Relaxed structures: Ca7In3O2

In Ca7In3O2, every Ca atom was replaced by Cd or Pb. Each began in the structure of Ca7In3O2, and the atoms and the lattice relaxed within its symmetry.

Cd7In3O2 (Cmmm), unstable to distortion according to a learned potential, relaxed in PBEsol (VASP):
{"group": "Cmmm", "cell": {"a": 4.971, "b": 28.929, "c": 3.515}, "sites": [["Cd", "2a", 0, 0, 0], ["Cd", "4i", 0, 0.2014, 0], ["Cd", "4i", 0, 0.3853, 0], ["Cd", "4j", 0, 0.0799, 0.5], ["In", "2c", 0, 0.5, 0.5], ["In", "4j", 0, 0.2897, 0.5], ["O", "4i", 0, 0.1262, 0]]}

Pb7In3O2 (Cmmm), relaxed in PBEsol (VASP):
{"group": "Cmmm", "cell": {"a": 5.016, "b": 24.168, "c": 5.007}, "sites": [["In", "2c", 0, 0.5, 0.5], ["In", "4j", 0, 0.3005, 0.5], ["O", "4i", 0, 0.1035, 0], ["Pb", "2a", 0, 0, 0], ["Pb", "4i", 0, 0.2043, 0], ["Pb", "4i", 0, 0.3982, 0], ["Pb", "4j", 0, 0.101, 0.5]]}
